Relaxed crystal structures

Ba2CdRuO6 (C2/m), relaxed in r2SCAN:
{"group": "C2/m", "cell": {"a": 10.166, "b": 5.866, "c": 5.889, "beta": 125.35}, "sites": [["Ba", "4i", 0.25, 0, 0.7496], ["Cd", "2a", 0, 0, 0], ["Ru", "2d", 0, 0.5, 0.5], ["O", "4i", 0.2699, 0, 0.2426], ["O", "8j", 0.014, 0.2693, 0.2843]]}

Ba2CdRuO6 (Fm-3m), relaxed in r2SCAN:
{"group": "Fm-3m", "cell": {"a": 8.305}, "sites": [["Ba", "8c", 0.25, 0.25, 0.25], ["Ru", "4a", 0, 0, 0], ["Cd", "4b", 0.5, 0.5, 0.5], ["O", "24e", 0.2305, 0, 0]]}

Ba3SnRuO7 (I4mm), relaxed in r2SCAN:
{"group": "I4mm", "cell": {"a": 4.071, "c": 21.59}, "sites": [["Ba", "2a", 0, 0, 0], ["Ba", "2a", 0, 0, 0.1806], ["Ba", "2a", 0, 0, 0.3697], ["Sn", "2a", 0, 0, 0.779], ["Ru", "2a", 0, 0, 0.5865], ["O", "2a", 0, 0, 0.494], ["O", "2a", 0, 0, 0.682], ["O", "2a", 0, 0, 0.8754], ["O", "4b", 0, 0.5, 0.0872], ["O", "4b", 0, 0.5, 0.2782]]}

Ba3SnRuO7 (Cmcm), relaxed in r2SCAN:
{"group": "Cmcm", "cell": {"a": 5.832, "b": 21.205, "c": 5.837}, "sites": [["Ba", "4c", 0, 0.7501, 0.25], ["Ba", "4c", 0, 0.9326, 0.25], ["Ba", "4c", 0, 0.5677, 0.25], ["Ru", "4c", 0, 0.3463, 0.25], ["Sn", "4c", 0, 0.1541, 0.25], ["O", "4c", 0, 0.2514, 0.25], ["O", "4c", 0, 0.437, 0.25], ["O", "4c", 0, 0.0577, 0.25], ["O", "16h", 0.2478, 0.3452, 0.0002]]}
